Relaxed surfaces of Ru4TiSi3 (Im-3m)

Miller indices refer to the conventional cell with roughly a = 5.9 Å. A slab's termination, or an adsorbate's site, needn't be the most stable one. Unless it was free, the lattice is the bulk crystal's, which may come from another functional.

A (110) slab (12 Ru, 9 Si and 3 Ti atoms), relaxed in r2SCAN:
24
Lattice="5.0955 0 0 -1.6985 4.8041 0 0 0 27.1813" pbc="T T F"
Si 0.009 3.681 7.599
Ru 2.557 3.786 7.584
Ti 1.733 2.312 9.189
Si -0.003 0.063 9.453
Ru -0.829 2.379 9.479
Ru 0.862 4.793 9.554
Ru 0.837 1.183 11.536
Ru 2.527 3.549 11.524
Si -0.025 3.559 11.469
Si 3.387 1.194 11.55
Si 1.686 2.365 13.591
Ru 4.241 2.37 13.591
Ru 0.84 4.76 13.591
Ti 3.399 4.766 13.591
Ru 0.837 1.183 15.645
Si 3.387 1.194 15.631
Ru 2.527 3.549 15.657
Si -0.025 3.559 15.712
Ru 0.862 4.793 17.627
Si -0.003 0.063 17.729
Ru -0.829 2.379 17.703
Ti 1.733 2.312 17.993
Si 0.009 3.681 19.582
Ru 2.557 3.786 19.597

A (110) slab with C added as an adsorbate (1 C, 36 Ru, 27 Si and 9 Ti atoms), relaxed in r2SCAN with the first 42 atoms held:
73
Lattice="-6.794 4.8041 0 -1.6985 -9.6081 0 0 0 27.1813" pbc="T T F"
Si -6.785 -5.927 6.349
Si -1.689 -5.927 6.349
Ru -4.237 -5.822 6.334
Si -3.388 -1.123 6.349
Ru -5.935 -1.018 6.334
Ru -0.84 -1.018 6.334
Ti -6.759 -2.492 7.939
Ti -1.664 -2.492 7.939
Ti -3.362 2.312 7.939
Si -1.702 -9.545 8.203
Ru -2.528 -7.229 8.229
Si -3.4 -4.741 8.203
Ru -4.226 -2.425 8.229
Si -5.099 0.063 8.203
Ru -5.925 2.379 8.229
Ru -5.932 -4.815 8.304
Ru -7.631 -0.011 8.304
Ru -2.535 -0.011 8.304
Si -1.723 -6.049 10.219
Si -3.422 -1.245 10.219
Si -5.12 3.559 10.219
Ru -4.267 -6.059 10.274
Ru -7.656 -3.621 10.286
Si -5.106 -3.61 10.3
Ru -2.56 -3.621 10.286
Ru -5.965 -1.255 10.274
Ru -0.87 -1.255 10.274
Si -6.804 1.194 10.3
Ru -4.259 1.183 10.286
Si -1.709 1.194 10.3
Ru -2.553 -7.238 12.341
Ru -5.954 -4.849 12.341
Ti -3.395 -4.842 12.341
Ru -0.858 -4.849 12.341
Si -6.806 -2.439 12.341
Ru -4.252 -2.434 12.341
Si -1.711 -2.439 12.341
Ti -5.094 -0.038 12.341
Ru -2.557 -0.045 12.341
Ru -5.95 2.37 12.341
Si -3.409 2.365 12.341
Ti -6.792 4.766 12.341
Ru -4.207 -6.068 14.435
Si -1.696 -6.022 14.446
Ru -7.641 -3.619 14.417
Si -5.094 -3.62 14.389
Ru -2.557 -3.612 14.422
Ru -5.955 -1.262 14.428
Si -3.438 -1.262 14.441
Ru -0.905 -1.242 14.425
Si -6.823 1.177 14.375
Ru -4.288 1.194 14.378
Si -1.707 1.185 14.36
Si -5.096 3.565 14.429
Ru -5.89 -4.847 16.406
Ru -0.878 -4.816 16.404
Ru -2.601 0.062 16.366
Ru -5.99 2.397 16.433
Si -6.712 4.745 16.357
Ru -2.531 -7.357 16.519
Ru -4.201 -2.431 16.475
Si -5.139 0.042 16.508
Si -3.378 -4.799 16.58
Ti -3.511 2.318 16.607
Ti -6.735 -2.532 16.82
Ti -1.716 -2.417 16.751
C -3.713 -8.182 18.016
Si -6.906 -5.844 18.327
Ru -4.159 -6.223 18.437
Si -1.654 -5.888 18.367
Si -3.425 -1.149 18.382
Ru -5.939 -1.038 18.395
Ru -1.002 -0.248 18.413

A (110) slab with C added as an adsorbate (1 C, 36 Ru, 27 Si and 9 Ti atoms), relaxed in r2SCAN with the first 42 atoms held:
73
Lattice="-6.794 4.8041 0 -1.6985 -9.6081 0 0 0 27.1813" pbc="T T F"
Si -6.785 -5.927 6.349
Si -1.689 -5.927 6.349
Ru -4.237 -5.822 6.334
Si -3.388 -1.123 6.349
Ru -5.935 -1.018 6.334
Ru -0.84 -1.018 6.334
Ti -6.759 -2.492 7.939
Ti -1.664 -2.492 7.939
Ti -3.362 2.312 7.939
Si -1.702 -9.545 8.203
Ru -2.528 -7.229 8.229
Si -3.4 -4.741 8.203
Ru -4.226 -2.425 8.229
Si -5.099 0.063 8.203
Ru -5.925 2.379 8.229
Ru -5.932 -4.815 8.304
Ru -7.631 -0.011 8.304
Ru -2.535 -0.011 8.304
Si -1.723 -6.049 10.219
Si -3.422 -1.245 10.219
Si -5.12 3.559 10.219
Ru -4.267 -6.059 10.274
Ru -7.656 -3.621 10.286
Si -5.106 -3.61 10.3
Ru -2.56 -3.621 10.286
Ru -5.965 -1.255 10.274
Ru -0.87 -1.255 10.274
Si -6.804 1.194 10.3
Ru -4.259 1.183 10.286
Si -1.709 1.194 10.3
Ru -2.553 -7.238 12.341
Ru -5.954 -4.849 12.341
Ti -3.395 -4.842 12.341
Ru -0.858 -4.849 12.341
Si -6.806 -2.439 12.341
Ru -4.252 -2.434 12.341
Si -1.711 -2.439 12.341
Ti -5.094 -0.038 12.341
Ru -2.557 -0.045 12.341
Ru -5.95 2.37 12.341
Si -3.409 2.365 12.341
Ti -6.792 4.766 12.341
Ru -2.521 -3.597 14.349
Ru -4.29 -6.059 14.424
Ru -7.624 -3.665 14.425
Si -5.129 -3.624 14.401
Ru -5.97 -1.248 14.415
Si -3.413 -1.215 14.446
Ru -0.881 -1.239 14.415
Si -6.811 1.174 14.394
Ru -4.257 1.206 14.416
Si -1.702 1.187 14.419
Si -1.698 -6.063 14.467
Si -5.118 3.567 14.472
Si -3.39 -4.705 16.181
Ru -0.866 -4.864 16.439
Ru -4.206 -2.417 16.418
Ru -2.591 0.005 16.411
Ru -5.958 2.381 16.41
Ru -2.495 -7.24 16.473
Si -0.062 0.031 16.514
Si -5.147 0.078 16.46
Ru -5.911 -4.909 16.562
Ti -6.706 -2.572 16.681
Ti -1.683 -2.524 16.739
Ti -3.345 2.289 16.864
Ru -3.613 -5.415 18.235
Ru -5.797 -1.087 18.341
Si -1.38 -6.139 18.449
Si -3.353 -1.201 18.377
Ru -0.938 -1.056 18.391
C -5.433 -5.754 18.488
Si -5.429 3.324 18.536

A (110) slab (36 Ru, 27 Si and 9 Ti atoms), relaxed in r2SCAN with the first 42 atoms held:
72
Lattice="-6.794 4.8041 0 -1.6985 -9.6081 0 0 0 27.1813" pbc="T T F"
Si -6.785 -5.927 6.349
Si -1.689 -5.927 6.349
Ru -4.237 -5.822 6.334
Si -3.388 -1.123 6.349
Ru -5.935 -1.018 6.334
Ru -0.84 -1.018 6.334
Ti -6.759 -2.492 7.939
Ti -1.664 -2.492 7.939
Ti -3.362 2.312 7.939
Si -1.702 -9.545 8.203
Ru -2.528 -7.229 8.229
Si -3.4 -4.741 8.203
Ru -4.226 -2.425 8.229
Si -5.099 0.063 8.203
Ru -5.925 2.379 8.229
Ru -5.932 -4.815 8.304
Ru -7.631 -0.011 8.304
Ru -2.535 -0.011 8.304
Si -1.723 -6.049 10.219
Si -3.422 -1.245 10.219
Si -5.12 3.559 10.219
Ru -4.267 -6.059 10.274
Ru -7.656 -3.621 10.286
Si -5.106 -3.61 10.3
Ru -2.56 -3.621 10.286
Ru -5.965 -1.255 10.274
Ru -0.87 -1.255 10.274
Si -6.804 1.194 10.3
Ru -4.259 1.183 10.286
Si -1.709 1.194 10.3
Ru -2.553 -7.238 12.341
Ru -5.954 -4.849 12.341
Ti -3.395 -4.842 12.341
Ru -0.858 -4.849 12.341
Si -6.806 -2.439 12.341
Ru -4.252 -2.434 12.341
Si -1.711 -2.439 12.341
Ti -5.094 -0.038 12.341
Ru -2.557 -0.045 12.341
Ru -5.95 2.37 12.341
Si -3.409 2.365 12.341
Ti -6.792 4.766 12.341
Ru -4.267 -6.061 14.407
Ru -7.658 -3.623 14.396
Si -5.108 -3.612 14.381
Ru -2.562 -3.623 14.396
Ru -5.967 -1.257 14.407
Ru -0.87 -1.257 14.406
Si -6.806 1.192 14.38
Ru -4.26 1.181 14.395
Si -1.711 1.192 14.38
Si -1.725 -6.051 14.462
Si -3.423 -1.246 14.461
Si -5.121 3.557 14.461
Ru -5.935 -4.818 16.377
Ru -7.633 -0.014 16.377
Ru -2.538 -0.013 16.377
Si -1.706 -9.547 16.484
Ru -2.529 -7.234 16.453
Si -3.403 -4.741 16.482
Ru -4.228 -2.428 16.451
Si -5.102 0.061 16.481
Ru -5.926 2.375 16.452
Ti -6.759 -2.496 16.745
Ti -1.662 -2.494 16.745
Ti -3.362 2.308 16.745
Si -6.787 -5.935 18.331
Si -1.692 -5.931 18.331
Ru -4.238 -5.827 18.349
Si -3.391 -1.129 18.33
Ru -5.937 -1.022 18.35
Ru -0.843 -1.025 18.35

A (110) slab with O added as an adsorbate (1 O, 36 Ru, 27 Si and 9 Ti atoms), relaxed in r2SCAN with the first 42 atoms held:
73
Lattice="-6.794 4.8041 0 -1.6985 -9.6081 0 0 0 27.1813" pbc="T T F"
Si -6.785 -5.927 6.349
Si -1.689 -5.927 6.349
Ru -4.237 -5.822 6.334
Si -3.388 -1.123 6.349
Ru -5.935 -1.018 6.334
Ru -0.84 -1.018 6.334
Ti -6.759 -2.492 7.939
Ti -1.664 -2.492 7.939
Ti -3.362 2.312 7.939
Si -1.702 -9.545 8.203
Ru -2.528 -7.229 8.229
Si -3.4 -4.741 8.203
Ru -4.226 -2.425 8.229
Si -5.099 0.063 8.203
Ru -5.925 2.379 8.229
Ru -5.932 -4.815 8.304
Ru -7.631 -0.011 8.304
Ru -2.535 -0.011 8.304
Si -1.723 -6.049 10.219
Si -3.422 -1.245 10.219
Si -5.12 3.559 10.219
Ru -4.267 -6.059 10.274
Ru -7.656 -3.621 10.286
Si -5.106 -3.61 10.3
Ru -2.56 -3.621 10.286
Ru -5.965 -1.255 10.274
Ru -0.87 -1.255 10.274
Si -6.804 1.194 10.3
Ru -4.259 1.183 10.286
Si -1.709 1.194 10.3
Ru -2.553 -7.238 12.341
Ru -5.954 -4.849 12.341
Ti -3.395 -4.842 12.341
Ru -0.858 -4.849 12.341
Si -6.806 -2.439 12.341
Ru -4.252 -2.434 12.341
Si -1.711 -2.439 12.341
Ti -5.094 -0.038 12.341
Ru -2.557 -0.045 12.341
Ru -5.95 2.37 12.341
Si -3.409 2.365 12.341
Ti -6.792 4.766 12.341
Ru -4.271 -6.059 14.413
Ru -7.665 -3.609 14.4
Si -5.105 -3.615 14.387
Ru -2.555 -3.632 14.395
Ru -5.955 -1.261 14.4
Ru -0.878 -1.247 14.409
Si -6.809 1.184 14.384
Ru -4.247 1.18 14.389
Si -1.706 1.194 14.398
Si -5.126 3.562 14.449
Si -1.723 -6.047 14.469
Si -3.411 -1.244 14.465
Ru -5.957 -4.821 16.37
Ru -4.205 -2.435 16.447
Ru -7.638 -0.025 16.388
Ru -2.541 -0.02 16.413
Si -5.129 0.059 16.425
Ru -5.93 2.38 16.425
Si -1.727 -9.518 16.494
Ru -2.524 -7.194 16.472
Si -3.439 -4.76 16.524
Ti -6.723 -2.5 16.721
Ti -1.649 -2.535 16.73
Ti -3.372 2.313 16.721
Si -6.747 -6.001 18.326
Ru -5.799 -1.001 18.349
Ru -4.334 -5.863 18.422
Si -1.447 -5.92 18.395
Si -3.287 -1.226 18.356
Ru -0.788 -1.06 18.351
O -2.623 -5.848 19.492

A (110) slab with O added as an adsorbate (1 O, 36 Ru, 27 Si and 9 Ti atoms), relaxed in r2SCAN with the first 42 atoms held:
73
Lattice="-6.794 4.8041 0 -1.6985 -9.6081 0 0 0 27.1813" pbc="T T F"
Si -6.785 -5.927 6.349
Si -1.689 -5.927 6.349
Ru -4.237 -5.822 6.334
Si -3.388 -1.123 6.349
Ru -5.935 -1.018 6.334
Ru -0.84 -1.018 6.334
Ti -6.759 -2.492 7.939
Ti -1.664 -2.492 7.939
Ti -3.362 2.312 7.939
Si -1.702 -9.545 8.203
Ru -2.528 -7.229 8.229
Si -3.4 -4.741 8.203
Ru -4.226 -2.425 8.229
Si -5.099 0.063 8.203
Ru -5.925 2.379 8.229
Ru -5.932 -4.815 8.304
Ru -7.631 -0.011 8.304
Ru -2.535 -0.011 8.304
Si -1.723 -6.049 10.219
Si -3.422 -1.245 10.219
Si -5.12 3.559 10.219
Ru -4.267 -6.059 10.274
Ru -7.656 -3.621 10.286
Si -5.106 -3.61 10.3
Ru -2.56 -3.621 10.286
Ru -5.965 -1.255 10.274
Ru -0.87 -1.255 10.274
Si -6.804 1.194 10.3
Ru -4.259 1.183 10.286
Si -1.709 1.194 10.3
Ru -2.553 -7.238 12.341
Ru -5.954 -4.849 12.341
Ti -3.395 -4.842 12.341
Ru -0.858 -4.849 12.341
Si -6.806 -2.439 12.341
Ru -4.252 -2.434 12.341
Si -1.711 -2.439 12.341
Ti -5.094 -0.038 12.341
Ru -2.557 -0.045 12.341
Ru -5.95 2.37 12.341
Si -3.409 2.365 12.341
Ti -6.792 4.766 12.341
Ru -4.284 -6.042 14.42
Ru -7.627 -3.611 14.375
Si -5.117 -3.64 14.406
Ru -2.552 -3.606 14.418
Si -3.416 -1.259 14.449
Ru -0.87 -1.259 14.412
Ru -5.979 -1.248 14.403
Si -6.8 1.192 14.393
Ru -4.242 1.16 14.39
Si -1.706 1.195 14.374
Si -1.721 -6.025 14.452
Si -5.125 3.547 14.468
Si -1.753 -9.504 16.294
Ru -2.523 -7.213 16.421
Ru -6.002 -4.873 16.45
Ru -0.864 -4.798 16.405
Ru -4.239 -2.425 16.418
Ru -2.537 -0.075 16.398
Si -3.463 -4.719 16.473
Si -5.149 0.042 16.454
Ru -5.922 2.34 16.453
Ti -6.746 -2.484 16.727
Ti -3.331 2.243 16.67
Ti -1.639 -2.577 17.116
Ru -4.137 -5.912 18.335
Si -3.506 -1.197 18.328
Ru -0.313 -0.843 18.306
Si -6.537 -6.161 18.429
Si -1.629 -5.975 18.351
Ru -5.933 -1 18.376
O -2.056 -1.845 18.937
